Relaxed point defects in Er3Au3Sb4 (I-43d)

Each is one defect in a periodic cell, named by the atoms that it adds and removes. Nearby atoms may have rearranged, and its site needn't be the most stable one. Unless it was free, the lattice is the bulk crystal's, which may come from another functional.

One Sb vacancy (Au18Er18Sb23, charge +3), relaxed in r2SCAN:
59
Lattice="0 0 -9.8295 0 9.8295 0 14.7442 4.9147 -4.9147" pbc="T T T"
Sb 13.88 8.828 -13.825
Sb 11.423 13.125 -13.185
Er 8.559 4.911 -12.287
Er 10.988 9.837 -12.266
Au 13.496 4.881 -12.246
Sb 11.438 6.521 -11.446
Sb 8.191 8.259 -11.391
Er 4.978 7.307 -11.08
Au 9.839 12.311 -11.053
Er 14.696 7.391 -10.94
Sb 5.777 4.05 -10.706
Sb 13.881 10.686 -10.716
Sb 3.856 10.765 -10.655
Er 2.497 3.82 -9.873
Au 2.535 8.579 -9.855
Au 7.395 6.137 -9.815
Au 12.26 8.615 -9.815
Er 7.385 11.042 -9.82
Er 12.254 13.502 -9.792
Sb 8.959 4.053 -8.949
Sb 10.681 10.71 -8.944
Au 14.743 12.317 -8.66
Au 4.929 2.454 -8.625
Er 0.01 7.292 -8.556
Er 9.825 7.387 -8.569
Sb 3.28 6.504 -8.217
Sb 13.158 6.488 -8.225
Sb 6.51 8.216 -8.218
Au 1.209 4.854 -7.386
Er 6.138 4.894 -7.37
Au 11.069 4.904 -7.366
Er 3.834 9.783 -7.389
Er 13.533 9.868 -7.417
Au 8.601 9.809 -7.341
Sb 3.311 3.324 -6.557
Sb 6.525 11.426 -6.524
Sb 13.211 13.183 -6.474
Au 4.928 7.342 -6.137
Au 14.731 7.429 -6.142
Er 9.852 12.269 -6.134
Sb 0.932 9.016 -5.971
Sb 8.966 5.792 -5.778
Sb 10.689 8.957 -5.743
Au 2.496 1.236 -5.015
Au 7.398 3.681 -4.933
Er 2.461 6.113 -4.944
Er 12.19 6.175 -4.926
Er 7.35 8.634 -4.888
Au 12.357 11.016 -4.929
Sb 5.784 5.775 -4.06
Sb 4.019 8.971 -4.086
Er 4.912 2.476 -3.731
Au 9.784 7.38 -3.652
Sb 1.628 3.263 -3.32
Sb 8.198 11.443 -3.291
Er 1.297 9.838 -2.572
Au 3.689 4.914 -2.499
Au 6.056 9.844 -2.433
Sb 1.588 6.526 -1.629

One Sb vacancy (Au18Er18Sb23, charge -1), relaxed in r2SCAN:
59
Lattice="0 0 -9.8295 0 9.8295 0 14.7442 4.9147 -4.9147" pbc="T T T"
Sb 13.9 8.879 -13.919
Sb 11.427 13.156 -13.149
Er 8.61 4.924 -12.309
Au 13.568 4.938 -12.321
Er 11.055 9.857 -12.313
Sb 11.438 6.524 -11.441
Sb 8.241 8.257 -11.413
Er 4.908 7.356 -11.094
Er 14.695 7.362 -11.029
Au 9.831 12.3 -11.05
Sb 5.768 4.044 -10.702
Sb 3.954 10.68 -10.677
Sb 13.885 10.711 -10.714
Er 2.391 3.682 -9.921
Au 12.278 8.638 -9.858
Au 7.373 6.152 -9.837
Au 2.438 8.626 -9.76
Er 7.361 11.049 -9.824
Er 12.325 13.53 -9.806
Sb 8.946 4.064 -8.972
Sb 10.684 10.72 -8.951
Au 4.887 2.421 -8.632
Er 0.027 7.379 -8.562
Er 9.841 7.389 -8.59
Sb 3.321 6.486 -8.24
Sb 13.135 6.548 -8.236
Sb 6.486 8.235 -8.239
Au 1.209 4.886 -7.407
Er 6.11 4.888 -7.4
Au 11.065 4.917 -7.389
Er 3.674 9.781 -7.368
Au 8.591 9.823 -7.352
Er 13.533 9.832 -7.368
Sb 3.259 3.261 -6.569
Sb 6.49 11.415 -6.518
Sb 13.179 13.182 -6.469
Au 4.928 7.357 -6.145
Er 9.855 12.3 -6.129
Sb 8.975 5.794 -5.788
Sb 0.859 8.978 -5.84
Sb 10.702 8.985 -5.781
Au 2.425 1.22 -4.906
Au 7.384 3.692 -4.938
Er 12.407 6.126 -4.917
Er 2.433 6.154 -4.937
Er 7.378 8.603 -4.895
Au 12.336 11.06 -4.916
Sb 5.779 5.784 -4.056
Sb 4.039 8.967 -4.069
Er 4.903 2.444 -3.721
Au 0.013 7.383 -3.669
Au 9.873 7.376 -3.696
Sb 1.554 3.339 -3.33
Sb 8.221 11.436 -3.319
Au 3.689 4.877 -2.5
Er 1.228 9.829 -2.385
Au 6.113 9.839 -2.435
Sb 1.621 6.509 -1.583
Au 0.074 2.351 -1.182

One Sb vacancy (Au18Er18Sb23, charge -3), relaxed in r2SCAN:
59
Lattice="0 0 -9.8295 0 9.8295 0 14.7442 4.9147 -4.9147" pbc="T T T"
Sb 13.883 8.915 -13.905
Sb 11.417 13.169 -13.103
Er 8.632 4.918 -12.31
Au 13.547 5.045 -12.346
Er 11.072 9.828 -12.306
Sb 8.233 8.247 -11.437
Sb 11.38 6.517 -11.348
Er 14.663 7.344 -11.06
Er 4.902 7.371 -11.105
Au 9.817 12.277 -11.042
Sb 5.788 4.014 -10.703
Sb 4.003 10.645 -10.704
Sb 13.881 10.713 -10.717
Er 2.388 3.678 -9.927
Au 7.352 6.144 -9.841
Au 12.284 8.656 -9.816
Er 7.352 11.049 -9.835
Er 12.332 13.527 -9.816
Au 2.39 8.644 -9.747
Sb 8.941 4.062 -8.958
Sb 10.678 10.73 -8.934
Au 4.863 2.392 -8.627
Er 9.825 7.372 -8.624
Er 0.03 7.582 -8.574
Sb 3.382 6.461 -8.276
Sb 13.158 6.544 -8.252
Sb 6.484 8.236 -8.239
Au 1.199 4.951 -7.451
Er 6.078 4.878 -7.406
Au 11.078 4.931 -7.379
Er 3.597 9.731 -7.405
Au 8.593 9.819 -7.349
Er 13.55 9.824 -7.338
Sb 3.22 3.243 -6.575
Sb 6.483 11.404 -6.512
Sb 13.172 13.182 -6.482
Au 4.923 7.361 -6.139
Er 9.866 12.298 -6.109
Sb 8.97 5.794 -5.807
Sb 0.804 8.985 -5.819
Sb 10.725 8.98 -5.786
Er 2.427 6.108 -4.956
Au 2.414 1.194 -4.903
Au 7.386 3.683 -4.942
Er 12.47 6.159 -4.891
Er 7.395 8.575 -4.907
Au 12.346 11.09 -4.895
Sb 5.793 5.773 -4.062
Sb 4.022 8.947 -4.054
Er 4.889 2.415 -3.732
Au 0.03 7.365 -3.655
Au 9.897 7.354 -3.703
Sb 1.567 3.363 -3.364
Sb 8.251 11.416 -3.34
Au 3.717 4.866 -2.495
Au 6.14 9.848 -2.482
Er 1.223 9.828 -2.291
Sb 1.662 6.49 -1.586
Au 0.106 2.357 -1.171

One Sb vacancy (Au18Er18Sb23, charge -2, atomic moments summing to 0.7 μB), relaxed in r2SCAN:
59
Lattice="0 0 -9.8295 0 9.8295 0 14.7442 4.9147 -4.9147" pbc="T T T"
Sb 13.89 8.9 -13.921
Sb 11.418 13.166 -13.133
Er 8.618 4.926 -12.316
Au 13.553 4.995 -12.334
Er 11.059 9.847 -12.316
Sb 11.403 6.525 -11.4
Sb 8.235 8.257 -11.433
Er 4.902 7.368 -11.105
Au 9.822 12.296 -11.052
Er 14.676 7.359 -11.049
Sb 5.775 4.031 -10.708
Sb 3.976 10.663 -10.694
Sb 13.882 10.714 -10.722
Er 2.387 3.678 -9.933
Au 7.36 6.153 -9.846
Au 2.411 8.635 -9.757
Au 12.275 8.652 -9.845
Er 7.354 11.054 -9.837
Er 12.327 13.533 -9.819
Sb 8.94 4.068 -8.969
Sb 10.677 10.73 -8.948
Au 4.873 2.408 -8.635
Er 9.831 7.385 -8.614
Er 0.03 7.479 -8.571
Sb 3.352 6.476 -8.263
Sb 13.144 6.551 -8.252
Sb 6.483 8.24 -8.245
Au 1.203 4.92 -7.438
Er 6.091 4.886 -7.41
Au 11.071 4.927 -7.391
Er 3.634 9.757 -7.39
Au 8.588 9.825 -7.358
Er 13.538 9.83 -7.359
Sb 3.237 3.252 -6.579
Sb 6.483 11.413 -6.52
Sb 13.173 13.183 -6.482
Au 4.924 7.361 -6.146
Er 9.858 12.303 -6.126
Sb 8.972 5.798 -5.805
Sb 0.832 8.984 -5.835
Sb 10.711 8.986 -5.791
Er 2.428 6.13 -4.952
Au 2.416 1.21 -4.908
Au 7.383 3.692 -4.947
Er 12.44 6.143 -4.908
Er 7.384 8.593 -4.908
Au 12.34 11.078 -4.91
Sb 5.785 5.781 -4.065
Sb 4.028 8.959 -4.067
Er 4.893 2.433 -3.733
Au 0.02 7.378 -3.669
Au 9.884 7.369 -3.708
Sb 1.556 3.356 -3.353
Sb 8.234 11.43 -3.337
Au 3.702 4.875 -2.504
Au 6.124 9.847 -2.466
Er 1.222 9.831 -2.341
Sb 1.639 6.501 -1.59
Au 0.09 2.353 -1.181
